Relaxed crystal structures

Ca2InTaO6 (I4/m), relaxed in r2SCAN:
{"group": "I4/m", "cell": {"a": 5.595, "c": 8.114}, "sites": [["Ca", "4d", 0, 0.5, 0.25], ["In", "2a", 0, 0, 0], ["Ta", "2b", 0, 0, 0.5], ["O", "4e", 0, 0, 0.258], ["O", "8h", 0.1866, 0.3351, 0]]}

Ra2GaTaO6 (Fm-3m), relaxed in r2SCAN:
{"group": "Fm-3m", "cell": {"a": 8.176}, "sites": [["Ra", "8c", 0.25, 0.25, 0.25], ["Ga", "4a", 0, 0, 0], ["Ta", "4b", 0.5, 0.5, 0.5], ["O", "24e", 0.2534, 0, 0]]}
